Relaxed point defects in SrIn2Te2Se2 (Cccm)

Each is one defect in a periodic cell, named by the atoms that it adds and removes. Nearby atoms may have rearranged, and its site needn't be the most stable one. Unless it was free, the lattice is the bulk crystal's, which may come from another functional.

Zr in place of one Sr atom (In16Se16Sr7Te16Zr, charge -3, atomic moments summing to 0.6 μB), relaxed in r2SCAN+rVV10:
56
Lattice="-6.9838 0 11.3852 -6.9838 0 -11.3852 -6.9838 -11.4945 0" pbc="T T T"
Se -9.007 -2.997 -9.392
Se -12.412 -8.806 -9.273
Zr -13.892 -11.021 -8.477
Sr -10.393 -5.657 -8.535
Te -8.682 -0.498 -5.989
Te -12.478 -10.544 -5.83
In -6.878 -2.723 -5.779
In -10.549 -2.59 -5.786
In -10.322 -8.817 -5.715
Te -11.839 -6.426 -5.659
Te -8.714 -4.829 -5.691
In -14.065 -8.081 -5.547
Se -5.151 -2.688 -3.879
Se -12.182 -2.8 -3.672
Se -15.736 -8.704 -3.587
Se -8.69 -8.656 -3.649
Sr -6.895 -0.077 -2.948
Sr -10.452 -5.503 -2.818
Se -12.232 -8.707 -1.997
Se -8.809 -2.856 -2.022
In -6.904 -8.365 -0.095
Te -5.196 -5.231 -0.076
In -7.098 -3.178 -0.052
In -3.485 -2.917 -0.139
Te -5.367 -0.888 -0.062
Te -15.449 -10.962 -0.021
In -17.657 -9.237 0.047
In -13.922 -8.554 0.009
Te -16.007 -6.747 0.042
Te -8.997 -6.516 -0.049
In -10.597 -8.917 0.075
In -10.436 -2.596 0.108
Te -12.078 -5.005 0.159
In -14.084 -3.055 0.194
Te -12.462 -0.595 0.199
Te -8.529 -10.799 0.302
Se -12.295 -8.7 2.068
Se -8.675 -3.004 2.063
Sr -10.212 -5.842 2.925
Sr -6.955 -0.14 2.881
Se -12.848 -1.987 3.31
Se -8.565 -8.667 3.659
Se -15.636 -8.627 3.659
Se -5.326 -2.936 3.677
In -10.612 -2.954 5.004
Te -12.381 -10.77 5.711
In -10.323 -8.926 5.689
In -14.01 -8.46 5.707
Te -12.034 -6.523 5.668
Te -8.648 -0.852 5.718
Te -8.552 -5.327 5.814
In -6.949 -3.092 5.761
Sr -10.39 -5.872 8.519
Sr -7.037 -0.02 8.597
Se -12.198 -8.778 9.292
Se -8.655 -2.995 9.383

Zr in place of one Sr atom (In16Se16Sr7Te16Zr, charge -1, atomic moments summing to 0.7 μB), loosely relaxed in r2SCAN+rVV10:
56
Lattice="-6.9838 0 11.3852 -6.9838 0 -11.3852 -6.9838 -11.4945 0" pbc="T T T"
Se -12.478 -8.539 -9.329
Se -8.931 -3.009 -9.335
Sr -10.477 -5.696 -8.578
Zr -14.026 -10.616 -8.521
Te -8.469 -0.618 -6.205
Te -12.358 -10.717 -5.979
In -6.853 -2.97 -5.921
In -10.52 -2.559 -5.881
In -10.347 -8.796 -5.752
Te -12.024 -6.472 -5.663
Te -8.813 -4.911 -5.734
In -14.006 -8.367 -5.585
Se -15.716 -8.779 -3.669
Se -8.731 -8.651 -3.682
Se -5.371 -2.865 -3.733
Se -12.094 -2.763 -3.702
Sr -6.978 -0.091 -3.004
Sr -10.474 -5.488 -2.85
Se -12.258 -8.629 -2.043
Se -8.796 -2.773 -2.041
Te -15.492 -10.907 -0.059
In -6.967 -8.308 -0.148
Te -8.961 -6.41 -0.051
Te -5.165 -5.065 -0.122
In -7.072 -3.055 -0.096
In -3.41 -2.795 -0.098
Te -5.323 -0.797 -0.095
In -10.634 -8.75 0.029
In -13.935 -8.527 -0.029
Te -15.933 -6.639 0.003
Te -12.105 -4.851 0.022
In -17.618 -9.083 0.107
In -10.388 -2.445 0.148
In -14.06 -2.93 0.246
Te -8.608 -10.667 0.274
Te -12.498 -0.524 0.543
Se -12.314 -8.59 2.031
Se -8.581 -2.924 2.046
Sr -10.49 -5.637 2.848
Sr -6.967 -0.132 2.827
Se -15.66 -8.626 3.629
Se -8.618 -8.522 3.649
Se -5.361 -2.937 3.642
Se -11.989 -2.955 3.653
In -10.377 -8.923 5.63
Te -12.381 -10.832 5.711
In -14.042 -8.526 5.685
Te -12.079 -6.587 5.676
Te -8.776 -5.068 5.819
In -6.878 -3.044 5.784
In -10.52 -2.801 5.801
Te -8.619 -0.789 5.784
Sr -10.491 -6.063 8.545
Sr -6.987 -0.012 8.699
Se -12.218 -8.766 9.333
Se -8.547 -2.807 9.437

Zr in place of one Sr atom (In16Se16Sr7Te16Zr, charge +1, atomic moments summing to 0.7 μB), loosely relaxed in r2SCAN+rVV10:
56
Lattice="-6.9838 0 11.3852 -6.9838 0 -11.3852 -6.9838 -11.4945 0" pbc="T T T"
Se -8.73 -2.919 -9.35
Se -12.33 -9.036 -9.27
Zr -13.65 -11.471 -8.536
Sr -10.32 -5.57 -8.513
Te -8.549 -0.575 -6.037
Te -12.392 -10.62 -5.876
In -10.379 -8.684 -5.816
In -10.534 -2.554 -5.776
In -14.052 -8.289 -5.704
Te -12.088 -6.378 -5.736
In -6.905 -2.879 -5.729
Te -8.813 -4.846 -5.649
Se -8.807 -8.582 -3.706
Se -15.685 -8.534 -3.677
Se -12.175 -2.752 -3.716
Se -5.25 -2.712 -3.718
Sr -13.964 -11.461 -2.941
Sr -10.437 -5.745 -2.847
Se -12.167 -8.746 -1.977
Se -8.808 -2.911 -1.987
Te -5.355 -0.839 -0.072
Te -15.568 -10.884 -0.001
In -17.577 -9.01 0.047
In -13.881 -8.564 0.005
In -6.912 -8.612 0.027
Te -15.917 -6.682 0.035
Te -8.823 -6.646 -0.047
Te -12.082 -5.114 0.045
Te -5.127 -5.084 0.003
In -14.063 -3.218 0.034
In -7.074 -3.103 -0.023
In -3.407 -2.783 -0.007
In -10.539 -8.942 0.093
In -10.386 -2.801 0.122
Te -12.409 -0.877 0.194
Te -8.553 -10.919 0.348
Se -12.244 -8.682 2.058
Se -8.664 -3.005 2.061
Sr -13.837 -11.481 2.849
Sr -10.306 -5.918 2.82
Se -15.633 -8.483 3.638
Se -5.248 -2.797 3.635
Se -12.325 -2.434 3.575
Se -8.697 -8.589 3.66
In -10.588 -2.493 5.646
In -10.381 -8.708 5.692
In -14.048 -8.396 5.724
Te -12.107 -6.409 5.685
Te -8.915 -4.816 5.654
In -6.895 -2.919 5.677
Te -8.59 -0.607 5.698
Te -12.325 -10.658 5.769
Sr -10.398 -5.742 8.535
Sr -6.979 -0.044 8.638
Se -12.234 -8.797 9.408
Se -8.693 -2.962 9.375

Zr in place of one Sr atom (In16Se16Sr7Te16Zr, charge +2), relaxed in HSE06:
56
Lattice="-6.9838 0 11.3852 -6.9838 0 -11.3852 -6.9838 -11.4945 0" pbc="T T T"
Se -8.721 -2.869 -9.362
Se -12.326 -9.147 -9.247
Zr -13.625 -11.466 -8.532
Sr -10.302 -5.529 -8.521
Te -8.568 -0.548 -6.086
Te -12.417 -10.616 -5.92
In -10.371 -8.689 -5.836
In -6.925 -2.834 -5.75
In -10.542 -2.557 -5.799
In -14.056 -8.262 -5.707
Te -12.055 -6.394 -5.746
Te -8.803 -4.816 -5.668
Se -5.277 -2.688 -3.767
Se -8.817 -8.593 -3.735
Se -15.68 -8.543 -3.699
Se -12.163 -2.748 -3.747
Sr -13.983 -11.454 -2.933
Sr -10.436 -5.75 -2.845
Se -8.822 -2.899 -1.957
Se -12.155 -8.75 -1.947
Te -5.376 -0.842 -0.078
Te -15.535 -10.871 0.011
In -17.562 -9.039 0.034
In -6.928 -8.663 0.048
In -13.879 -8.545 0.014
Te -15.946 -6.707 0.042
Te -8.807 -6.681 -0.027
Te -5.108 -5.055 -0.002
In -14.072 -3.242 0.04
In -7.077 -3.109 -0.014
In -3.411 -2.758 -0.008
In -10.548 -8.936 0.117
Te -12.051 -5.091 0.056
In -10.382 -2.79 0.141
Te -12.444 -0.875 0.243
Te -8.576 -10.943 0.404
Se -12.248 -8.672 2.059
Se -8.672 -3.013 2.058
Sr -10.282 -5.961 2.823
Sr -13.815 -11.477 2.851
Se -15.634 -8.478 3.64
Se -5.249 -2.802 3.635
Se -12.328 -2.32 3.556
Se -8.679 -8.648 3.672
Te -8.944 -4.788 5.646
In -10.381 -8.741 5.689
In -14.046 -8.389 5.717
Te -12.079 -6.442 5.685
In -6.891 -2.935 5.666
In -10.576 -2.463 5.652
Te -8.561 -0.619 5.684
Te -12.343 -10.657 5.776
Sr -10.389 -5.738 8.535
Sr -7.001 -0.057 8.63
Se -8.689 -2.954 9.395
Se -12.264 -8.83 9.455

Zr in place of one Sr atom (In16Se16Sr7Te16Zr, charge +1, atomic moments summing to 0.7 μB), relaxed in HSE06:
56
Lattice="-6.9838 0 11.3852 -6.9838 0 -11.3852 -6.9838 -11.4945 0" pbc="T T T"
Se -8.731 -2.917 -9.371
Se -12.328 -9.063 -9.295
Zr -13.677 -11.476 -8.532
Sr -10.323 -5.576 -8.524
Te -8.541 -0.574 -6.029
Te -12.396 -10.618 -5.923
In -10.382 -8.694 -5.81
In -10.528 -2.539 -5.781
In -14.05 -8.285 -5.705
Te -12.068 -6.389 -5.73
Te -8.832 -4.837 -5.659
In -6.914 -2.881 -5.742
Se -5.258 -2.712 -3.751
Se -8.803 -8.571 -3.724
Se -15.69 -8.534 -3.699
Se -12.169 -2.74 -3.741
Sr -13.962 -11.464 -2.949
Sr -10.438 -5.747 -2.847
Se -12.163 -8.76 -1.954
Se -8.802 -2.923 -1.969
Te -5.372 -0.848 -0.07
Te -15.545 -10.868 -0.002
In -6.915 -8.606 0.036
In -13.88 -8.549 0.005
Te -15.928 -6.693 0.031
Te -8.842 -6.659 -0.035
Te -12.062 -5.098 0.04
Te -5.113 -5.071 -0.007
In -14.061 -3.218 0.036
In -7.072 -3.12 -0.019
In -3.41 -2.774 -0.006
In -17.568 -9.019 0.052
In -10.536 -8.956 0.097
In -10.389 -2.787 0.113
Te -12.415 -0.874 0.244
Te -8.539 -10.91 0.345
Se -12.243 -8.689 2.042
Se -8.677 -3.01 2.04
Sr -13.837 -11.48 2.849
Sr -10.31 -5.911 2.828
Se -12.316 -2.412 3.602
Se -8.701 -8.584 3.682
Se -15.644 -8.481 3.657
Se -5.246 -2.79 3.653
In -10.578 -2.483 5.643
In -10.387 -8.72 5.688
In -14.046 -8.381 5.722
Te -12.093 -6.423 5.691
Te -8.928 -4.804 5.662
In -6.894 -2.934 5.676
Te -8.566 -0.622 5.698
Te -12.341 -10.651 5.767
Sr -10.4 -5.745 8.537
Sr -6.975 -0.047 8.647
Se -12.238 -8.798 9.438
Se -8.696 -2.964 9.394

Zr in place of one Sr atom (In16Se16Sr7Te16Zr, atomic moments summing to 1.3 μB), relaxed in HSE06:
56
Lattice="-6.9838 0 11.3852 -6.9838 0 -11.3852 -6.9838 -11.4945 0" pbc="T T T"
Se -12.359 -8.614 -9.402
Se -8.926 -2.983 -9.359
Sr -10.462 -5.671 -8.568
Zr -13.99 -10.688 -8.539
Te -8.452 -0.683 -6.143
Te -12.337 -10.72 -5.989
In -6.835 -3.026 -5.876
In -10.34 -8.797 -5.782
In -10.49 -2.583 -5.83
Te -12.025 -6.497 -5.698
Te -8.832 -4.92 -5.708
In -13.987 -8.407 -5.61
Se -15.665 -8.745 -3.676
Se -8.751 -8.656 -3.705
Se -5.292 -2.874 -3.745
Se -12.093 -2.789 -3.73
Sr -7.009 -0.067 -3.003
Sr -10.491 -5.631 -2.854
Se -12.219 -8.633 -2.006
Se -8.861 -2.78 -1.976
In -6.962 -8.371 -0.104
Te -5.209 -5.021 -0.061
In -7.117 -3.022 -0.052
Te -5.39 -0.765 -0.083
Te -15.567 -10.79 -0.046
In -17.591 -8.926 0
In -13.926 -8.471 -0.039
Te -15.942 -6.59 -0.023
Te -8.939 -6.475 -0.019
Te -12.12 -4.915 0.012
In -3.479 -2.755 -0.043
In -10.62 -8.78 0.063
In -10.462 -2.575 0.129
In -14.119 -3.028 0.17
Te -8.604 -10.687 0.265
Te -12.504 -0.679 0.425
Se -12.318 -8.586 2.02
Se -8.686 -2.872 2.024
Sr -6.981 -0.035 2.843
Sr -10.499 -5.677 2.866
Se -15.613 -8.595 3.66
Se -8.625 -8.613 3.695
Se -12.016 -2.989 3.665
Se -5.281 -2.878 3.66
Te -12.352 -10.795 5.729
In -10.354 -8.903 5.696
In -14.013 -8.489 5.726
Te -12.019 -6.586 5.713
In -6.853 -3.031 5.733
In -10.486 -2.779 5.741
Te -8.751 -5.041 5.754
Te -8.584 -0.779 5.771
Sr -10.486 -5.718 8.539
Sr -6.968 -0.045 8.683
Se -12.251 -8.722 9.353
Se -8.682 -2.853 9.432

Zr in place of one Sr atom (In16Se16Sr7Te16Zr, charge -1, atomic moments summing to 1.9 μB), relaxed in HSE06:
56
Lattice="-6.9838 0 11.3852 -6.9838 0 -11.3852 -6.9838 -11.4945 0" pbc="T T T"
Se -12.386 -8.589 -9.382
Se -8.938 -3.011 -9.354
Sr -10.487 -5.687 -8.565
Zr -13.976 -10.672 -8.524
Te -8.434 -0.661 -6.173
Te -12.326 -10.735 -5.974
In -6.843 -3.021 -5.889
In -10.507 -2.542 -5.821
In -10.342 -8.804 -5.74
Te -12.029 -6.485 -5.674
Te -8.846 -4.908 -5.717
In -13.979 -8.414 -5.613
Se -15.684 -8.749 -3.681
Se -8.718 -8.654 -3.684
Se -5.307 -2.886 -3.747
Se -12.118 -2.793 -3.705
Sr -7.006 -0.065 -3.01
Sr -10.48 -5.591 -2.85
Se -12.236 -8.629 -2.025
Se -8.817 -2.783 -2.016
Te -15.547 -10.813 -0.052
In -6.976 -8.382 -0.105
Te -5.194 -5.034 -0.076
In -7.109 -3.039 -0.068
In -3.468 -2.758 -0.054
Te -5.391 -0.771 -0.09
In -17.606 -8.952 0.023
In -10.613 -8.786 0.034
In -13.931 -8.47 -0.046
Te -15.947 -6.594 -0.019
Te -8.937 -6.455 -0.03
Te -12.104 -4.889 0.009
In -10.441 -2.506 0.1
In -14.109 -3.011 0.193
Te -8.612 -10.708 0.285
Te -12.541 -0.636 0.473
Se -12.316 -8.584 2.004
Se -8.665 -2.886 2.014
Sr -6.987 -0.052 2.836
Sr -10.488 -5.675 2.85
Se -15.625 -8.602 3.678
Se -8.602 -8.557 3.686
Se -12.007 -2.993 3.665
Se -5.306 -2.897 3.667
Te -12.358 -10.811 5.721
In -10.348 -8.913 5.658
In -14.01 -8.494 5.725
Te -12.022 -6.587 5.698
In -6.861 -3.044 5.749
Te -8.765 -5.046 5.761
In -10.492 -2.771 5.752
Te -8.578 -0.777 5.778
Sr -10.485 -5.783 8.536
Sr -6.967 -0.045 8.703
Se -12.257 -8.736 9.344
Se -8.659 -2.864 9.435

Zr in place of one Sr atom (In16Se16Sr7Te16Zr, charge -2, atomic moments summing to 1.3 μB), relaxed in HSE06:
56
Lattice="-6.9838 0 11.3852 -6.9838 0 -11.3852 -6.9838 -11.4945 0" pbc="T T T"
Se -12.494 -8.527 -9.321
Se -8.926 -3.047 -9.337
Sr -10.504 -5.721 -8.58
Zr -14.027 -10.617 -8.511
Te -8.456 -0.625 -6.221
Te -12.366 -10.701 -5.976
In -6.859 -2.982 -5.932
In -10.528 -2.524 -5.855
Te -8.848 -4.887 -5.751
In -10.354 -8.802 -5.713
In -14.003 -8.37 -5.604
Te -12.03 -6.467 -5.642
Se -5.371 -2.852 -3.761
Se -15.725 -8.783 -3.698
Se -8.702 -8.653 -3.688
Se -12.115 -2.754 -3.698
Sr -6.979 -0.1 -3.002
Sr -10.459 -5.446 -2.844
Se -8.713 -2.788 -2.085
Se -12.289 -8.643 -2.038
Te -15.468 -10.948 -0.071
In -6.975 -8.327 -0.12
Te -8.958 -6.419 -0.069
Te -5.129 -5.067 -0.124
In -7.065 -3.086 -0.105
In -3.392 -2.783 -0.091
Te -5.339 -0.82 -0.098
In -10.644 -8.767 0.005
In -13.961 -8.538 -0.031
Te -15.987 -6.699 0.011
Te -12.053 -4.793 0.025
In -17.657 -9.156 0.121
In -10.356 -2.328 0.095
Te -8.622 -10.652 0.288
In -14.031 -2.905 0.27
Te -12.561 -0.462 0.59
Se -12.322 -8.585 2.004
Se -8.564 -2.939 2.019
Sr -10.463 -5.635 2.823
Sr -6.973 -0.162 2.811
Se -15.669 -8.622 3.667
Se -8.629 -8.492 3.69
Se -11.987 -2.968 3.657
Se -5.349 -2.943 3.671
In -10.378 -8.938 5.615
Te -12.378 -10.832 5.698
In -14.029 -8.511 5.689
Te -12.046 -6.602 5.656
Te -8.806 -5.042 5.818
In -6.874 -3.065 5.784
In -10.522 -2.765 5.793
Te -8.582 -0.792 5.788
Sr -10.498 -6.101 8.547
Sr -6.977 -0.011 8.731
Se -12.266 -8.762 9.335
Se -8.526 -2.797 9.463

Zr in place of one Sr atom (In16Se16Sr7Te16Zr, charge -3, atomic moments summing to 0.7 μB), relaxed in HSE06:
56
Lattice="-6.9838 0 11.3852 -6.9838 0 -11.3852 -6.9838 -11.4945 0" pbc="T T T"
Se -8.987 -3.042 -9.401
Se -12.493 -8.744 -9.285
Sr -10.406 -5.698 -8.564
Zr -13.915 -10.996 -8.462
Te -8.723 -0.514 -5.935
Te -12.515 -10.517 -5.837
In -6.9 -2.703 -5.814
In -10.544 -2.613 -5.795
In -10.32 -8.854 -5.732
Te -11.806 -6.467 -5.651
Te -8.729 -4.809 -5.721
In -14.076 -8.047 -5.541
Se -5.204 -2.676 -3.912
Se -8.696 -8.693 -3.694
Se -12.148 -2.795 -3.703
Se -15.735 -8.695 -3.601
Sr -6.903 -0.106 -2.946
Sr -10.446 -5.491 -2.803
Se -12.257 -8.704 -1.975
Se -8.784 -2.867 -2.016
In -6.934 -8.401 -0.078
Te -5.174 -5.207 -0.092
In -7.078 -3.184 -0.071
In -3.455 -2.895 -0.136
Te -5.364 -0.902 -0.073
Te -15.4 -11.007 -0.035
In -13.957 -8.569 0.01
Te -16.039 -6.783 0.029
Te -8.981 -6.562 -0.048
In -17.679 -9.301 0.065
In -10.636 -8.943 0.086
In -10.402 -2.513 0.103
Te -12.012 -4.934 0.167
In -14.046 -3.023 0.222
Te -12.479 -0.546 0.229
Te -8.546 -10.783 0.295
Se -8.635 -3.004 2.041
Se -12.335 -8.701 2.056
Sr -10.156 -5.807 2.924
Sr -6.941 -0.156 2.871
Se -12.864 -1.96 3.319
Se -8.59 -8.666 3.713
Se -15.638 -8.648 3.666
Se -5.301 -2.94 3.692
In -10.625 -2.948 4.989
Te -12.363 -10.757 5.708
In -10.336 -8.903 5.704
In -13.998 -8.466 5.695
Te -12.018 -6.532 5.664
Te -8.613 -0.88 5.722
Te -8.516 -5.35 5.829
In -6.939 -3.105 5.758
Sr -10.389 -5.852 8.526
Sr -7.025 -0.018 8.606
Se -12.287 -8.748 9.323
Se -8.607 -2.988 9.412

Zr in place of one Sr atom (In16Se16Sr7Te16Zr, charge -4), relaxed in HSE06:
56
Lattice="-6.9838 0 11.3852 -6.9838 0 -11.3852 -6.9838 -11.4945 0" pbc="T T T"
Se -8.989 -3.06 -9.394
Se -12.512 -8.797 -9.218
Sr -10.393 -5.698 -8.536
Zr -13.96 -10.963 -8.406
Te -8.658 -0.453 -6.026
Te -12.518 -10.526 -5.858
In -6.912 -2.714 -5.81
In -10.568 -2.533 -5.808
In -10.332 -8.825 -5.708
Te -11.808 -6.406 -5.651
Te -8.756 -4.806 -5.705
In -14.062 -8.048 -5.521
Se -5.168 -2.688 -3.92
Se -8.668 -8.661 -3.666
Se -12.193 -2.805 -3.683
Se -15.76 -8.715 -3.571
Sr -6.881 -0.09 -2.985
Sr -10.437 -5.503 -2.826
Se -12.241 -8.697 -1.99
Se -8.778 -2.867 -2.033
Te -15.334 -11.001 -0.06
In -6.893 -8.37 -0.065
Te -8.997 -6.56 -0.055
Te -5.204 -5.228 -0.076
In -7.071 -3.173 -0.08
In -3.449 -2.927 -0.139
Te -5.345 -0.916 -0.09
In -13.946 -8.551 -0.003
Te -16.043 -6.795 0.04
In -17.694 -9.378 0.073
In -10.619 -8.947 0.078
In -10.408 -2.532 0.066
Te -12.006 -4.935 0.166
In -14.045 -3.016 0.223
Te -12.438 -0.557 0.195
Te -8.524 -10.777 0.35
Se -12.323 -8.691 2.044
Se -8.652 -2.986 2.01
Sr -10.159 -5.827 2.927
Sr -6.946 -0.162 2.873
Se -12.883 -1.902 3.315
Se -8.628 -8.67 3.721
Se -15.616 -8.625 3.676
Se -5.363 -2.95 3.674
In -10.639 -2.958 4.969
Te -12.375 -10.77 5.708
In -10.33 -8.932 5.729
In -13.998 -8.456 5.711
Te -11.996 -6.55 5.671
Te -8.637 -0.883 5.714
Te -8.554 -5.345 5.839
In -6.954 -3.115 5.767
Sr -10.397 -5.887 8.539
Sr -7.019 -0.018 8.604
Se -12.262 -8.755 9.297
Se -8.606 -3.009 9.41

Hf in place of one Sr atom (HfIn16Se16Sr7Te16, charge +2), loosely relaxed in r2SCAN+rVV10:
56
Lattice="-6.9838 0 11.3852 -6.9838 0 -11.3852 -6.9838 -11.4945 0" pbc="T T T"
Se -8.779 -3.043 -9.374
Se -12.274 -9.14 -9.235
Hf -13.492 -11.432 -8.52
Sr -10.348 -5.648 -8.532
Te -8.569 -0.483 -6.203
Te -12.41 -10.556 -5.863
In -10.532 -2.527 -5.875
In -10.374 -8.618 -5.787
In -6.929 -2.761 -5.78
In -14.072 -8.204 -5.67
Te -12.082 -6.322 -5.694
Te -8.781 -4.778 -5.714
Se -12.129 -2.696 -3.771
Se -5.311 -2.635 -3.754
Se -15.7 -8.516 -3.657
Se -8.803 -8.542 -3.693
Sr -13.977 -11.428 -2.931
Sr -10.336 -5.716 -2.845
Se -8.823 -2.921 -1.99
Se -12.131 -8.806 -1.93
Te -5.158 -5.152 -0.051
Te -5.36 -0.885 -0.093
Te -15.565 -10.939 0.025
In -17.555 -9.062 -0.023
In -13.88 -8.609 0.018
Te -15.927 -6.735 0.021
Te -8.792 -6.724 0.002
Te -12.074 -5.149 0.026
In -14.091 -3.289 0.047
In -7.08 -3.145 -0.033
In -3.438 -2.861 -0.024
In -6.939 -8.739 0.069
In -10.387 -2.839 0.123
In -10.543 -8.977 0.172
Te -12.443 -0.919 0.22
Te -8.58 -11.014 0.545
Se -12.27 -8.693 2.099
Se -8.676 -3.052 2.053
Sr -10.315 -5.907 2.825
Sr -6.803 0.001 2.846
Se -12.286 -2.278 3.529
Se -15.66 -8.442 3.647
Se -5.275 -2.793 3.585
Se -8.696 -8.499 3.689
Te -8.924 -4.755 5.641
In -10.4 -8.662 5.7
In -14.051 -8.353 5.726
Te -12.114 -6.36 5.709
In -6.889 -2.872 5.659
In -10.575 -2.435 5.686
Te -8.587 -0.553 5.678
Te -12.338 -10.618 5.781
Sr -10.328 -5.722 8.523
Sr -6.985 -0.108 8.637
Se -12.308 -8.9 9.435
Se -8.688 -2.981 9.368

Hf in place of one Sr atom (HfIn16Se16Sr7Te16), relaxed in r2SCAN+rVV10:
56
Lattice="-6.9838 0 11.3852 -6.9838 0 -11.3852 -6.9838 -11.4945 0" pbc="T T T"
Se -12.375 -8.594 -9.339
Se -8.924 -2.996 -9.323
Hf -13.988 -10.509 -8.553
Sr -10.44 -5.653 -8.571
Te -8.43 -0.613 -6.252
Te -12.316 -10.734 -6.083
In -6.842 -2.998 -5.911
In -10.507 -2.554 -5.856
In -10.311 -8.779 -5.822
Te -12.026 -6.482 -5.718
Te -8.803 -4.915 -5.704
In -13.968 -8.408 -5.623
Se -8.768 -8.646 -3.694
Se -5.32 -2.861 -3.75
Se -12.101 -2.795 -3.706
Se -15.586 -8.772 -3.647
Sr -6.973 -0.089 -3.016
Sr -10.477 -5.607 -2.85
Se -12.218 -8.639 -2.021
Se -8.826 -2.79 -2.012
Te -15.547 -10.871 -0.073
In -13.944 -8.511 -0.052
In -6.993 -8.361 -0.114
Te -5.213 -5.054 -0.067
In -7.11 -3.033 -0.056
Te -5.361 -0.773 -0.083
In -17.604 -9.009 -0.046
Te -15.959 -6.622 -0.037
Te -8.94 -6.441 0.009
Te -12.133 -4.892 0
In -3.467 -2.78 -0.031
In -10.651 -8.761 0.097
In -14.105 -2.995 0.216
In -10.429 -2.501 0.154
Te -8.62 -10.706 0.364
Te -12.546 -0.591 0.564
Se -12.374 -8.58 2.054
Se -8.637 -2.893 2.063
Sr -6.987 -0.069 2.841
Sr -10.546 -5.659 2.859
Se -15.578 -8.59 3.615
Se -8.607 -8.596 3.619
Se -12.021 -2.986 3.633
Se -5.318 -2.891 3.634
In -14.012 -8.508 5.725
Te -12.003 -6.621 5.724
In -6.862 -3.029 5.747
In -10.495 -2.801 5.731
Te -12.396 -10.852 5.753
In -10.339 -8.992 5.751
Te -8.74 -5.07 5.758
Te -8.614 -0.779 5.785
Sr -10.48 -5.691 8.537
Sr -6.988 -0.068 8.708
Se -12.317 -8.751 9.325
Se -8.65 -2.837 9.44

Hf in place of one Sr atom (HfIn16Se16Sr7Te16, charge -2), loosely relaxed in r2SCAN+rVV10:
56
Lattice="-6.9838 0 11.3852 -6.9838 0 -11.3852 -6.9838 -11.4945 0" pbc="T T T"
Se -12.455 -8.767 -9.349
Se -8.068 -1.971 -9.018
Hf -14.121 -11.009 -8.636
Sr -10.741 -5.814 -8.586
Te -12.405 -10.856 -6.12
Te -8.493 -0.643 -5.96
In -6.879 -3.046 -5.871
In -10.354 -8.942 -5.811
Te -8.841 -5.008 -5.816
In -10.532 -2.621 -5.77
In -14.017 -8.5 -5.698
Te -12.039 -6.583 -5.666
Se -15.65 -8.779 -3.678
Se -8.754 -8.711 -3.704
Se -5.318 -2.957 -3.697
Se -12.193 -2.872 -3.671
Sr -10.535 -5.547 -2.876
Sr -6.927 -0.036 -2.933
Se -12.336 -8.631 -2.067
Se -8.777 -2.808 -2.044
In -6.919 -8.075 -0.157
Te -15.548 -10.788 -0.057
Te -5.441 -5.317 -0.052
In -7.061 -3.089 -0.055
In -17.657 -8.995 -0.005
In -10.667 -8.795 -0.022
In -13.962 -8.446 -0.005
Te -9.141 -6.398 -0.048
Te -12.254 -4.826 -0.001
Te -5.354 -0.845 -0.048
Te -15.978 -6.556 0.052
In -14.078 -2.731 0.055
In -10.413 -2.559 0.076
Te -8.505 -10.55 0.165
Te -12.315 -0.476 0.33
In -3.372 -2.915 0.643
Se -12.319 -8.615 2.025
Se -8.669 -2.909 2.034
Sr -10.587 -5.622 2.823
Sr -7.002 -0.087 2.784
Se -8.643 -8.834 3.584
Se -15.633 -8.66 3.604
Se -5.299 -2.972 3.639
Se -11.989 -2.968 3.709
Te -12.405 -10.887 5.695
In -10.345 -9.041 5.702
In -14.041 -8.527 5.685
Te -11.992 -6.668 5.69
In -6.889 -3.118 5.723
Te -8.611 -0.839 5.74
Te -8.776 -5.16 5.775
In -10.49 -2.869 5.811
Sr -10.567 -5.705 8.617
Sr -7.06 -0.034 8.65
Se -12.208 -8.66 9.263
Se -8.825 -2.684 9.538

Hf in place of one Sr atom (HfIn16Se16Sr7Te16, charge -4), relaxed in r2SCAN+rVV10:
56
Lattice="-6.9838 0 11.3852 -6.9838 0 -11.3852 -6.9838 -11.4945 0" pbc="T T T"
Se -12.605 -8.624 -9.262
Se -8.077 -1.847 -8.858
Sr -10.804 -5.813 -8.643
Hf -14.278 -10.813 -8.513
Te -12.484 -10.774 -6.083
In -6.821 -2.926 -6.142
Te -8.8 -4.928 -5.953
In -10.462 -2.596 -5.873
In -10.45 -8.892 -5.814
Te -8.608 -0.484 -5.837
Te -11.79 -6.423 -5.61
In -14.15 -8.145 -5.476
Se -5.326 -2.991 -3.798
Se -8.8 -8.782 -3.746
Se -12.067 -2.794 -3.727
Se -15.981 -8.799 -3.499
Sr -10.345 -5.31 -2.906
Sr -6.811 -0.15 -2.927
Se -8.577 -2.8 -2.171
Se -12.397 -8.695 -2.1
Te -5.418 -5.353 -0.172
Te -15.497 -10.942 -0.112
In -10.731 -8.789 -0.058
In -6.963 -8.123 -0.149
Te -9.135 -6.422 -0.115
In -6.988 -3.098 -0.104
In -14.029 -8.523 -0.038
Te -16.077 -6.688 0.046
Te -12.167 -4.742 -0.026
In -10.313 -2.281 -0.002
Te -5.179 -0.937 -0.012
In -17.738 -9.222 0.094
Te -8.602 -10.541 0.186
In -13.985 -2.658 0.232
Te -12.435 -0.304 0.627
In -3.25 -3.083 0.653
Se -12.367 -8.586 1.985
Se -8.566 -2.981 1.987
Sr -7.007 -0.225 2.75
Sr -10.531 -5.706 2.779
Se -15.737 -8.757 3.582
Se -8.822 -8.725 3.58
Se -11.735 -2.989 3.621
Se -5.286 -2.991 3.624
In -14.107 -8.594 5.628
Te -12.097 -6.687 5.617
Te -12.446 -10.892 5.661
In -10.389 -9.053 5.713
In -6.842 -3.212 5.749
Te -8.762 -5.253 5.801
In -10.444 -2.923 5.835
Te -8.549 -0.908 5.779
Sr -10.619 -6.042 8.549
Sr -7.055 -0.042 8.712
Se -12.289 -8.786 9.305
Se -8.66 -2.676 9.627
